Relaxed surfaces of NiW2O6 (P42/mnm)

Miller indices refer to the conventional cell with roughly a = 4.8 Å, c = 8.7 Å. A slab's termination, or an adsorbate's site, needn't be the most stable one. Unless it was free, the lattice is the bulk crystal's, which may come from another functional.

A (110) slab (12 Ni, 72 O and 24 W atoms), relaxed in r2SCAN+U:
108
Lattice="8.7496 0 0 0 13.3062 0 0 0 24.2836" pbc="T T F"
O 4.367 3.311 7.524
O 1.548 3.392 7.464
O 7.175 3.412 7.471
O 7.214 9.926 7.457
O 1.528 9.957 7.495
O 4.322 10.05 7.451
O 0.039 5.47 8.448
O 5.893 7.9 8.529
O 2.785 1.341 8.629
O 5.925 1.348 8.615
O 8.73 1.488 8.551
W 2.866 3.268 8.62
O 2.835 5.325 8.649
O 0.078 7.968 8.648
O 2.83 7.961 8.596
W 5.921 10.024 8.634
W 2.905 10.083 8.582
O 8.704 11.942 8.555
Ni 4.366 0.006 8.719
W 5.911 3.364 8.689
Ni 8.749 3.447 8.733
Ni 4.357 6.655 8.713
O 2.816 11.966 8.735
O 5.869 12.008 8.688
O 5.803 5.253 8.778
Ni 0.001 9.934 8.758
W 1.236 0.046 8.966
W 7.398 0.046 8.96
W 7.302 6.682 8.976
W 1.471 6.676 9.059
O 4.315 3.27 10.034
O 4.35 9.869 9.99
O 7.13 3.331 10.209
O 1.591 3.357 10.196
O 1.598 9.951 10.23
O 7.173 9.963 10.253
O 4.387 0.02 10.639
O 4.391 6.64 10.672
O 7.193 6.541 10.843
O 1.526 6.624 10.85
O 7.184 13.23 10.812
O 1.551 13.26 10.801
O 2.869 1.857 12.134
O 5.835 1.873 12.146
O 8.733 2.013 12.085
W 1.454 3.295 12.146
Ni 4.34 3.282 12.14
O 8.725 4.605 12.098
W 5.684 6.626 12.148
Ni 8.713 6.629 12.136
W 1.443 9.943 12.12
O 8.746 11.28 12.128
O 2.9 11.399 12.137
O 5.783 11.36 12.127
W 3.118 13.263 12.083
W 5.661 13.266 12.125
Ni 8.726 13.303 12.068
W 7.237 3.323 12.235
O 5.778 4.686 12.155
O 2.885 4.759 12.152
W 3.153 6.624 12.156
O 2.88 8.487 12.164
O 5.84 8.508 12.165
O 8.739 8.633 12.151
Ni 4.353 9.928 12.152
W 7.271 9.979 12.155
O 7.212 6.519 13.449
O 7.207 13.21 13.413
O 1.503 13.298 13.412
O 1.51 6.619 13.451
O 4.397 6.623 13.637
O 4.367 13.303 13.594
O 1.551 3.343 14.042
O 1.565 9.99 14.036
O 7.185 3.323 14.095
O 7.163 9.978 14.07
O 4.366 3.27 14.329
O 4.364 9.911 14.285
W 1.45 0.033 15.197
W 1.452 6.682 15.238
W 7.372 0.054 15.271
W 7.369 6.697 15.308
Ni 4.397 0.027 15.545
Ni 0.026 10.019 15.536
O 5.865 11.949 15.513
Ni 0.02 3.365 15.587
O 5.869 5.274 15.561
Ni 4.403 6.674 15.591
W 2.83 9.999 15.647
O 2.842 1.287 15.681
O 5.951 1.344 15.676
O 0.089 1.361 15.699
W 2.818 3.34 15.669
O 2.845 5.4 15.703
O 2.848 7.935 15.695
O 0.087 8.012 15.708
O 5.955 7.984 15.695
W 5.857 10.058 15.696
O 2.84 12.061 15.658
W 5.822 3.386 15.758
O 0.047 5.429 15.833
O 0.044 12.083 15.773
O 7.232 3.346 16.813
O 1.55 10.006 16.842
O 4.432 10.011 16.823
O 7.241 10.022 16.781
O 1.549 3.34 16.875
O 4.406 3.337 16.883

A (110) slab with OH added as an adsorbate (1 H, 12 Ni, 73 O and 24 W atoms, net moment 1 μB), relaxed in r2SCAN+U with the first 30 atoms held:
110
Lattice="8.7496 0 0 0 13.3062 0 0 0 24.2836" pbc="T T F"
O 1.52 3.352 6.225
O 7.15 3.373 6.217
O 1.558 9.931 6.192
O 7.251 9.923 6.173
O 4.34 9.983 6.167
O 4.357 3.321 6.257
O 8.692 1.375 7.241
O 0.033 5.416 7.21
O 5.907 7.886 7.245
W 2.877 3.255 7.345
O 0.079 7.938 7.318
W 2.917 10.036 7.297
W 5.942 9.963 7.33
O 0.013 11.879 7.321
O 5.916 12.035 7.256
Ni 4.358 0 7.446
O 2.806 1.332 7.364
O 2.816 5.315 7.369
Ni 4.358 6.623 7.447
O 2.833 7.945 7.35
O 2.853 11.929 7.442
O 5.817 1.395 7.478
W 5.907 3.321 7.459
Ni 8.725 3.378 7.46
O 5.798 5.245 7.522
Ni 0.038 9.914 7.484
W 7.31 6.643 7.709
W 1.284 13.287 7.683
W 7.349 13.305 7.683
W 1.454 6.654 7.791
O 4.4 9.895 8.707
O 4.264 3.322 8.789
O 1.56 3.332 8.94
O 1.632 9.93 8.939
O 7.13 3.33 8.961
O 7.167 9.926 8.953
O 4.366 6.638 9.42
O 4.392 13.295 9.369
O 7.184 0.062 9.542
O 1.572 13.269 9.532
O 7.169 6.536 9.577
O 1.518 6.619 9.581
O 8.737 1.997 10.826
Ni 8.705 6.624 10.837
O 8.741 8.631 10.845
W 1.449 9.969 10.838
O -0.001 11.278 10.792
O 5.817 11.386 10.822
W 3.124 13.27 10.813
Ni 8.732 13.289 10.792
O 2.878 1.857 10.87
O 5.817 1.894 10.896
W 1.448 3.29 10.864
Ni 4.339 3.295 10.912
O 8.718 4.603 10.854
O 2.872 4.759 10.898
W 3.13 6.63 10.917
W 5.643 6.62 10.881
O 2.886 8.495 10.898
O 5.848 8.496 10.906
Ni 4.372 9.936 10.862
W 7.279 9.949 10.864
O 2.915 11.394 10.865
W 5.669 13.27 10.855
W 7.247 3.3 10.998
O 5.817 4.708 10.952
O 7.222 13.223 12.136
O 1.507 13.275 12.139
O 1.473 6.627 12.184
O 7.25 6.609 12.196
O 4.374 0.025 12.323
O 4.371 6.606 12.399
O 7.217 3.239 12.845
O 1.553 3.323 12.779
O 1.531 9.982 12.751
O 7.185 10.026 12.755
O 4.329 9.94 12.976
O 4.395 3.28 13.077
W 1.455 0.023 13.926
W 7.373 0.012 13.998
W 1.399 6.655 13.976
W 7.293 6.651 14.014
O 6.037 5.206 14.222
O 6.02 8.053 14.172
O 5.85 11.938 14.216
Ni 0.018 3.331 14.337
Ni 8.726 9.994 14.258
Ni 4.384 13.303 14.275
O 0.099 1.329 14.437
O 2.847 1.277 14.405
O 5.939 1.31 14.426
W 2.807 3.338 14.4
O 2.762 5.377 14.404
O 2.765 7.93 14.37
W 2.798 9.97 14.357
W 5.824 10.038 14.392
O 2.831 12.042 14.393
W 5.838 3.296 14.512
Ni 4.39 6.674 14.495
O 8.717 7.916 14.521
O 0.037 12.053 14.481
O 8.727 5.401 14.576
O 1.503 9.992 15.534
O 4.402 9.973 15.512
O 7.198 10.014 15.489
O 1.556 3.306 15.622
O 7.232 3.29 15.577
O 4.409 3.361 15.613
O 5.011 6.762 16.252
H 4.597 6.177 16.891

A (110) slab with OH added as an adsorbate (1 H, 12 Ni, 73 O and 24 W atoms, net moment 3 μB), relaxed in r2SCAN+U with the first 30 atoms held:
110
Lattice="8.7496 0 0 0 13.3062 0 0 0 24.2836" pbc="T T F"
O 1.52 3.352 6.225
O 7.15 3.373 6.217
O 1.558 9.931 6.192
O 7.251 9.923 6.173
O 4.34 9.983 6.167
O 4.357 3.321 6.257
O 8.692 1.375 7.241
O 0.033 5.416 7.21
O 5.907 7.886 7.245
W 2.877 3.255 7.345
O 0.079 7.938 7.318
W 2.917 10.036 7.297
W 5.942 9.963 7.33
O 0.013 11.879 7.321
O 5.916 12.035 7.256
Ni 4.358 0 7.446
O 2.806 1.332 7.364
O 2.816 5.315 7.369
Ni 4.358 6.623 7.447
O 2.833 7.945 7.35
O 2.853 11.929 7.442
O 5.817 1.395 7.478
W 5.907 3.321 7.459
Ni 8.725 3.378 7.46
O 5.798 5.245 7.522
Ni 0.038 9.914 7.484
W 7.31 6.643 7.709
W 1.284 13.287 7.683
W 7.349 13.305 7.683
W 1.454 6.654 7.791
O 4.398 9.911 8.701
O 4.26 3.312 8.783
O 1.549 3.333 8.936
O 1.624 9.933 8.937
O 7.176 9.94 8.949
O 7.138 3.325 8.963
O 4.448 6.647 9.408
O 4.389 13.297 9.372
O 7.177 0.066 9.543
O 1.563 13.276 9.533
O 7.218 6.54 9.59
O 1.51 6.625 9.58
O 8.727 2.013 10.847
W 1.445 3.302 10.848
W 3.185 6.639 10.846
Ni 4.361 9.943 10.831
W 1.444 9.97 10.83
O 8.74 11.278 10.814
O 5.811 11.394 10.829
W 3.12 13.276 10.814
Ni 8.721 13.297 10.794
O 2.87 1.856 10.863
O 5.808 1.895 10.901
Ni 4.326 3.308 10.873
O 8.719 4.61 10.901
O 5.782 4.678 10.901
O 2.878 4.767 10.869
Ni 8.689 6.634 10.928
O 2.894 8.5 10.874
O 5.811 8.541 10.859
O 8.737 8.64 10.884
W 7.259 9.946 10.85
O 2.908 11.405 10.855
W 5.662 13.28 10.861
W 7.226 3.322 10.984
W 5.742 6.633 10.951
O 7.216 13.231 12.147
O 1.494 13.276 12.146
O 1.553 6.633 12.16
O 4.365 0.024 12.334
O 7.164 6.628 12.273
O 4.387 6.599 12.363
O 1.552 10.035 12.742
O 1.576 3.282 12.771
O 7.133 9.978 12.769
O 7.156 3.298 12.852
O 4.303 9.947 12.986
O 4.365 3.283 13.077
W 1.411 0.024 13.923
W 1.506 6.656 13.938
W 7.351 0.01 14.008
Ni 0.026 3.348 14.235
O 0.143 5.393 14.242
O 0.135 7.903 14.21
Ni 8.741 9.983 14.171
O 5.771 5.26 14.347
Ni 4.351 6.66 14.283
O 5.774 8.018 14.323
O 5.855 11.928 14.256
Ni 4.398 13.303 14.291
O 0.076 1.344 14.434
O 2.824 1.258 14.433
W 2.806 3.256 14.399
O 2.794 5.371 14.415
W 7.254 6.651 14.354
O 2.786 7.941 14.381
W 5.822 9.988 14.393
W 2.817 10.063 14.355
O 2.815 12.071 14.428
O 5.947 1.324 14.454
W 5.809 3.343 14.498
O 0.019 12.045 14.493
O 7.236 9.917 15.437
O 7.252 3.422 15.512
O 1.489 9.932 15.496
O 4.396 10.048 15.535
O 4.392 3.257 15.626
O 1.526 3.382 15.589
O 7.329 6.617 16.26
H 7.365 5.747 16.681

A (110) slab with OH added as an adsorbate (1 H, 12 Ni, 73 O and 24 W atoms, net moment 1 μB), relaxed in r2SCAN+U with the first 30 atoms held:
110
Lattice="8.7496 0 0 0 13.3062 0 0 0 24.2836" pbc="T T F"
O 1.52 3.352 6.225
O 7.15 3.373 6.217
O 1.558 9.931 6.192
O 7.251 9.923 6.173
O 4.34 9.983 6.167
O 4.357 3.321 6.257
O 8.692 1.375 7.241
O 0.033 5.416 7.21
O 5.907 7.886 7.245
W 2.877 3.255 7.345
O 0.079 7.938 7.318
W 2.917 10.036 7.297
W 5.942 9.963 7.33
O 0.013 11.879 7.321
O 5.916 12.035 7.256
Ni 4.358 0 7.446
O 2.806 1.332 7.364
O 2.816 5.315 7.369
Ni 4.358 6.623 7.447
O 2.833 7.945 7.35
O 2.853 11.929 7.442
O 5.817 1.395 7.478
W 5.907 3.321 7.459
Ni 8.725 3.378 7.46
O 5.798 5.245 7.522
Ni 0.038 9.914 7.484
W 7.31 6.643 7.709
W 1.284 13.287 7.683
W 7.349 13.305 7.683
W 1.454 6.654 7.791
O 4.402 9.902 8.705
O 4.264 3.318 8.785
O 1.554 3.334 8.933
O 1.625 9.932 8.937
O 7.134 3.33 8.96
O 7.169 9.931 8.955
O 4.435 6.647 9.407
O 4.389 13.292 9.37
O 7.182 0.06 9.543
O 1.563 13.267 9.533
O 7.203 6.538 9.589
O 1.505 6.626 9.58
O 8.732 2.006 10.836
Ni 4.374 9.94 10.847
W 1.452 9.966 10.835
O 8.746 11.276 10.815
O 5.815 11.391 10.825
W 3.119 13.273 10.813
Ni 8.725 13.292 10.798
O 2.873 1.855 10.855
O 5.811 1.893 10.889
W 1.448 3.299 10.853
Ni 4.331 3.297 10.889
O 8.717 4.606 10.876
O 5.799 4.697 10.922
O 2.88 4.768 10.866
W 3.166 6.637 10.854
W 5.704 6.621 10.921
Ni 8.678 6.626 10.912
O 2.904 8.502 10.861
O 5.844 8.507 10.894
O 8.736 8.636 10.876
W 7.273 9.95 10.858
O 2.914 11.397 10.859
W 5.663 13.275 10.858
W 7.237 3.307 10.986
O 1.531 6.65 12.128
O 7.212 13.229 12.146
O 1.501 13.281 12.143
O 4.367 0.029 12.328
O 7.186 6.596 12.315
O 4.367 6.618 12.36
O 1.558 9.998 12.744
O 1.573 3.309 12.762
O 7.164 3.271 12.837
O 7.139 10.004 12.765
O 4.326 9.952 12.982
O 4.363 3.262 13.064
W 1.432 0.032 13.928
W 1.468 6.669 13.902
W 7.361 0.034 14.007
O 0.054 5.359 14.231
Ni 8.734 9.992 14.204
O 5.845 11.95 14.243
Ni 4.38 0.019 14.283
Ni 0.005 3.356 14.253
O 5.802 5.255 14.25
Ni 4.359 6.669 14.304
W 7.272 6.675 14.266
O 0.03 7.964 14.255
O 5.84 8.018 14.299
O 2.823 1.283 14.427
O 5.942 1.338 14.446
O 0.084 1.35 14.442
W 2.785 3.329 14.404
O 2.832 5.392 14.431
O 2.835 7.939 14.419
W 2.802 9.998 14.364
W 5.814 10.045 14.384
O 2.818 12.059 14.402
W 5.79 3.35 14.485
O 0.022 12.066 14.495
O 7.221 3.425 15.525
O 1.491 9.973 15.524
O 4.398 10.02 15.529
O 7.211 9.962 15.454
O 4.384 3.322 15.619
O 1.514 3.368 15.603
O 7.259 6.449 16.132
H 7.386 5.588 16.548

A (110) slab with O added as an adsorbate (12 Ni, 73 O and 24 W atoms, net moment 2 μB), relaxed in r2SCAN+U with the first 30 atoms held:
109
Lattice="8.7496 0 0 0 13.3062 0 0 0 24.2836" pbc="T T F"
O 1.52 3.352 6.225
O 7.15 3.373 6.217
O 1.558 9.931 6.192
O 7.251 9.923 6.173
O 4.34 9.983 6.167
O 4.357 3.321 6.257
O 8.692 1.375 7.241
O 0.033 5.416 7.21
O 5.907 7.886 7.245
W 2.877 3.255 7.345
O 0.079 7.938 7.318
W 2.917 10.036 7.297
W 5.942 9.963 7.33
O 0.013 11.879 7.321
O 5.916 12.035 7.256
Ni 4.358 0 7.446
O 2.806 1.332 7.364
O 2.816 5.315 7.369
Ni 4.358 6.623 7.447
O 2.833 7.945 7.35
O 2.853 11.929 7.442
O 5.817 1.395 7.478
W 5.907 3.321 7.459
Ni 8.725 3.378 7.46
O 5.798 5.245 7.522
Ni 0.038 9.914 7.484
W 7.31 6.643 7.709
W 1.284 13.287 7.683
W 7.349 13.305 7.683
W 1.454 6.654 7.791
O 4.401 9.895 8.707
O 4.266 3.322 8.789
O 1.564 3.332 8.939
O 1.631 9.93 8.938
O 7.13 3.33 8.961
O 7.167 9.925 8.953
O 4.365 6.637 9.422
O 4.396 13.291 9.369
O 7.187 0.058 9.542
O 1.573 13.265 9.532
O 7.168 6.535 9.576
O 1.523 6.618 9.581
O 8.741 1.993 10.821
Ni 8.707 6.623 10.831
O 8.742 8.631 10.842
W 1.45 9.969 10.837
O 8.745 11.275 10.796
O 5.819 11.382 10.825
W 3.127 13.268 10.813
Ni 8.734 13.285 10.793
O 2.882 1.854 10.868
O 5.821 1.89 10.896
W 1.451 3.288 10.867
Ni 4.343 3.292 10.916
O 8.721 4.6 10.851
O 2.875 4.76 10.904
W 3.13 6.63 10.922
W 5.645 6.615 10.881
O 2.886 8.496 10.898
O 5.846 8.493 10.9
Ni 4.373 9.933 10.857
W 7.277 9.943 10.861
O 2.918 11.392 10.864
W 5.671 13.267 10.855
W 7.251 3.296 11
O 5.819 4.706 10.954
O 7.223 13.218 12.139
O 1.511 13.271 12.138
O 1.467 6.635 12.176
O 7.249 6.61 12.187
O 4.377 0.02 12.323
O 4.378 6.617 12.406
O 1.531 9.995 12.75
O 7.226 3.233 12.845
O 1.56 3.314 12.776
O 7.177 10.001 12.76
O 4.337 9.926 12.976
O 4.412 3.275 13.074
W 1.463 0.025 13.926
W 7.375 0.007 14.001
W 7.327 6.641 14.001
W 1.397 6.656 13.971
O 6.077 5.2 14.25
O 6.018 8.009 14.225
O 5.851 11.926 14.217
Ni 4.389 -0.001 14.275
Ni 0.028 3.321 14.344
O 2.764 5.363 14.328
O 2.731 7.949 14.342
Ni 8.728 9.997 14.26
O 0.104 1.323 14.437
O 2.853 1.278 14.396
O 5.944 1.302 14.43
W 2.822 3.347 14.399
Ni 4.389 6.689 14.445
W 2.794 9.978 14.353
W 5.824 10.031 14.388
O 2.841 12.045 14.397
W 5.848 3.292 14.522
O 8.722 7.921 14.528
O 0.042 12.052 14.479
O 8.743 5.394 14.587
O 1.507 10.002 15.536
O 4.403 9.952 15.511
O 7.198 10.003 15.487
O 1.569 3.311 15.618
O 7.245 3.268 15.588
O 4.414 3.352 15.613
O 4.626 6.602 16.194

A (110) slab with O added as an adsorbate (12 Ni, 73 O and 24 W atoms), relaxed in r2SCAN+U with the first 30 atoms held:
109
Lattice="8.7496 0 0 0 13.3062 0 0 0 24.2836" pbc="T T F"
O 1.52 3.352 6.225
O 7.15 3.373 6.217
O 1.558 9.931 6.192
O 7.251 9.923 6.173
O 4.34 9.983 6.167
O 4.357 3.321 6.257
O 8.692 1.375 7.241
O 0.033 5.416 7.21
O 5.907 7.886 7.245
W 2.877 3.255 7.345
O 0.079 7.938 7.318
W 2.917 10.036 7.297
W 5.942 9.963 7.33
O 0.013 11.879 7.321
O 5.916 12.035 7.256
Ni 4.358 0 7.446
O 2.806 1.332 7.364
O 2.816 5.315 7.369
Ni 4.358 6.623 7.447
O 2.833 7.945 7.35
O 2.853 11.929 7.442
O 5.817 1.395 7.478
W 5.907 3.321 7.459
Ni 8.725 3.378 7.46
O 5.798 5.245 7.522
Ni 0.038 9.914 7.484
W 7.31 6.643 7.709
W 1.284 13.287 7.683
W 7.349 13.305 7.683
W 1.454 6.654 7.791
O 4.402 9.895 8.707
O 4.265 3.322 8.789
O 1.561 3.331 8.94
O 1.632 9.929 8.94
O 7.13 3.33 8.961
O 7.168 9.926 8.953
O 4.367 6.638 9.419
O 4.395 13.294 9.369
O 7.186 0.061 9.543
O 1.573 13.267 9.532
O 7.17 6.536 9.577
O 1.519 6.619 9.582
O 8.737 1.996 10.828
Ni 8.707 6.624 10.834
O 8.742 8.631 10.846
W 1.453 9.968 10.84
O 0 11.276 10.797
O 5.819 11.385 10.823
W 3.127 13.269 10.813
Ni 8.733 13.288 10.793
O 2.88 1.855 10.869
O 5.82 1.893 10.897
W 1.45 3.29 10.865
Ni 4.34 3.294 10.913
O 8.72 4.603 10.854
O 5.817 4.708 10.948
O 2.874 4.759 10.898
W 3.131 6.63 10.918
W 5.643 6.618 10.879
O 2.888 8.495 10.897
O 5.849 8.494 10.902
Ni 4.375 9.934 10.862
W 7.28 9.947 10.862
O 2.918 11.393 10.865
W 5.67 13.27 10.855
W 7.249 3.301 10.998
O 7.223 13.221 12.139
O 1.51 13.273 12.138
O 1.474 6.628 12.183
O 7.244 6.609 12.194
O 4.376 0.024 12.323
O 4.376 6.605 12.398
O 7.214 3.249 12.846
O 1.56 3.322 12.777
O 1.539 9.981 12.751
O 7.182 10.017 12.757
O 4.34 9.931 12.977
O 4.401 3.281 13.074
W 1.46 0.021 13.926
W 7.377 0.013 14
W 7.297 6.65 14.012
W 1.413 6.654 13.976
O 6.017 8.041 14.209
O 5.85 11.939 14.216
Ni 0.021 3.329 14.329
O 6.028 5.22 14.251
Ni 8.731 9.994 14.254
Ni 4.385 13.305 14.276
O 0.104 1.329 14.432
O 2.85 1.275 14.405
O 5.941 1.308 14.428
W 2.812 3.337 14.406
O 2.777 5.369 14.383
O 2.783 7.926 14.372
W 2.803 9.964 14.361
W 5.829 10.046 14.387
O 2.835 12.038 14.391
W 5.836 3.293 14.516
Ni 4.397 6.657 14.499
O 8.729 7.92 14.502
O 0.041 12.054 14.482
O 8.734 5.406 14.57
O 1.506 9.985 15.533
O 4.408 9.966 15.513
O 7.204 10.014 15.484
O 1.55 3.313 15.613
O 4.405 3.346 15.614
O 7.24 3.292 15.57
O 4.856 6.662 16.292

A (110) slab with O added as an adsorbate (12 Ni, 73 O and 24 W atoms, net moment 2 μB), relaxed in r2SCAN+U with the first 30 atoms held:
109
Lattice="8.7496 0 0 0 13.3062 0 0 0 24.2836" pbc="T T F"
O 1.52 3.352 6.225
O 7.15 3.373 6.217
O 1.558 9.931 6.192
O 7.251 9.923 6.173
O 4.34 9.983 6.167
O 4.357 3.321 6.257
O 8.692 1.375 7.241
O 0.033 5.416 7.21
O 5.907 7.886 7.245
W 2.877 3.255 7.345
O 0.079 7.938 7.318
W 2.917 10.036 7.297
W 5.942 9.963 7.33
O 0.013 11.879 7.321
O 5.916 12.035 7.256
Ni 4.358 0 7.446
O 2.806 1.332 7.364
O 2.816 5.315 7.369
Ni 4.358 6.623 7.447
O 2.833 7.945 7.35
O 2.853 11.929 7.442
O 5.817 1.395 7.478
W 5.907 3.321 7.459
Ni 8.725 3.378 7.46
O 5.798 5.245 7.522
Ni 0.038 9.914 7.484
W 7.31 6.643 7.709
W 1.284 13.287 7.683
W 7.349 13.305 7.683
W 1.454 6.654 7.791
O 4.401 9.896 8.705
O 4.263 3.318 8.786
O 1.559 3.333 8.936
O 1.631 9.932 8.941
O 7.134 3.331 8.957
O 7.17 9.927 8.956
O 4.383 6.642 9.417
O 4.397 13.298 9.37
O 7.183 0.061 9.542
O 1.572 13.265 9.531
O 7.183 6.542 9.579
O 1.521 6.633 9.582
O 8.729 2.003 10.827
W 1.458 9.978 10.837
O 8.746 11.278 10.8
O 5.813 11.388 10.829
W 3.128 13.276 10.812
Ni 8.731 13.292 10.788
O 2.869 1.854 10.863
O 5.817 1.897 10.897
W 1.441 3.297 10.859
Ni 4.327 3.294 10.897
O 8.722 4.61 10.853
O 5.784 4.688 10.913
O 2.869 4.767 10.897
W 3.147 6.633 10.903
W 5.668 6.612 10.895
Ni 8.705 6.643 10.866
O 2.892 8.503 10.899
O 5.843 8.502 10.9
O 8.747 8.647 10.878
Ni 4.376 9.931 10.859
W 7.27 9.95 10.863
O 2.927 11.401 10.857
W 5.67 13.276 10.859
W 7.239 3.311 10.989
O 7.225 13.225 12.136
O 1.505 13.275 12.141
O 7.223 6.543 12.183
O 1.496 6.632 12.188
O 4.373 0.03 12.329
O 4.383 6.633 12.399
O 1.568 10.06 12.748
O 1.552 3.3 12.771
O 7.198 3.293 12.839
O 7.161 10.015 12.768
O 4.342 9.93 13.006
O 4.357 3.252 13.061
W 1.434 0.044 13.922
W 7.369 0.039 13.997
W 1.507 6.704 13.979
W 7.266 6.677 14.043
O 5.87 5.215 14.223
O 0.106 7.973 14.234
Ni 0.003 10.023 14.19
O 5.866 11.955 14.226
Ni 4.406 0.025 14.286
Ni 0.025 3.381 14.294
O 2.728 5.358 14.318
O 5.961 8.05 14.337
O 2.839 1.275 14.437
O 5.957 1.322 14.43
O 0.098 1.368 14.409
W 2.821 3.284 14.394
O 2.761 7.974 14.358
W 2.831 10.076 14.366
W 5.848 10.053 14.421
O 2.84 12.083 14.419
W 5.823 3.357 14.507
O 0.065 5.505 14.514
Ni 4.404 6.647 14.456
O 0.039 12.08 14.501
O 7.247 3.355 15.538
O 1.509 9.971 15.51
O 7.252 10.012 15.479
O 4.418 10.057 15.542
O 4.398 3.302 15.614
O 1.538 3.375 15.587
O 4.467 6.59 16.297

A (110) slab with O added as an adsorbate (12 Ni, 73 O and 24 W atoms, net moment 2 μB), relaxed in r2SCAN+U with the first 30 atoms held:
109
Lattice="8.7496 0 0 0 13.3062 0 0 0 24.2836" pbc="T T F"
O 1.52 3.352 6.225
O 7.15 3.373 6.217
O 1.558 9.931 6.192
O 7.251 9.923 6.173
O 4.34 9.983 6.167
O 4.357 3.321 6.257
O 8.692 1.375 7.241
O 0.033 5.416 7.21
O 5.907 7.886 7.245
W 2.877 3.255 7.345
O 0.079 7.938 7.318
W 2.917 10.036 7.297
W 5.942 9.963 7.33
O 0.013 11.879 7.321
O 5.916 12.035 7.256
Ni 4.358 0 7.446
O 2.806 1.332 7.364
O 2.816 5.315 7.369
Ni 4.358 6.623 7.447
O 2.833 7.945 7.35
O 2.853 11.929 7.442
O 5.817 1.395 7.478
W 5.907 3.321 7.459
Ni 8.725 3.378 7.46
O 5.798 5.245 7.522
Ni 0.038 9.914 7.484
W 7.31 6.643 7.709
W 1.284 13.287 7.683
W 7.349 13.305 7.683
W 1.454 6.654 7.791
O 4.402 9.895 8.707
O 4.265 3.322 8.788
O 1.561 3.331 8.94
O 1.633 9.93 8.94
O 7.13 3.33 8.962
O 7.169 9.926 8.952
O 4.364 6.638 9.418
O 4.395 13.294 9.369
O 7.186 0.062 9.542
O 1.573 13.267 9.532
O 7.171 6.535 9.576
O 1.52 6.619 9.582
O 8.736 1.997 10.828
Ni 8.705 6.624 10.834
O 8.742 8.631 10.846
W 1.452 9.968 10.84
O 0 11.277 10.796
O 5.819 11.385 10.824
W 3.127 13.269 10.813
Ni 8.733 13.288 10.793
O 2.88 1.855 10.869
O 5.82 1.893 10.899
W 1.45 3.29 10.865
Ni 4.34 3.295 10.912
O 8.72 4.603 10.855
O 5.816 4.707 10.946
O 2.873 4.759 10.899
W 3.131 6.63 10.919
W 5.643 6.618 10.879
O 2.887 8.495 10.898
O 5.849 8.495 10.902
Ni 4.375 9.934 10.862
W 7.28 9.947 10.862
O 2.918 11.393 10.865
W 5.67 13.27 10.856
W 7.248 3.301 11
O 7.223 13.22 12.138
O 1.509 13.272 12.138
O 1.478 6.63 12.184
O 7.247 6.607 12.194
O 4.375 0.024 12.323
O 4.377 6.604 12.397
O 1.558 3.316 12.778
O 7.214 3.256 12.848
O 1.536 9.985 12.752
O 7.184 10.018 12.757
O 4.337 9.928 12.977
O 4.4 3.284 13.076
W 1.461 0.02 13.925
W 7.371 0.012 14
W 1.406 6.651 13.979
W 7.316 6.653 14.01
O 6.025 8.04 14.203
O 5.85 11.934 14.215
Ni 0.02 3.325 14.332
O 6.029 5.229 14.262
Ni 8.731 9.999 14.257
Ni 4.388 13.303 14.276
O 0.103 1.326 14.43
O 2.852 1.272 14.406
O 5.942 1.311 14.424
W 2.811 3.331 14.405
O 2.761 5.362 14.368
O 2.772 7.925 14.376
W 2.803 9.966 14.359
W 5.83 10.035 14.388
O 2.837 12.036 14.39
W 5.835 3.301 14.52
Ni 4.398 6.651 14.496
O 8.726 7.926 14.517
O 0.04 12.056 14.483
O 8.73 5.403 14.586
O 1.508 9.99 15.535
O 4.408 9.957 15.514
O 7.203 10.014 15.487
O 1.552 3.309 15.615
O 4.406 3.341 15.616
O 7.239 3.289 15.574
O 4.803 6.599 16.282
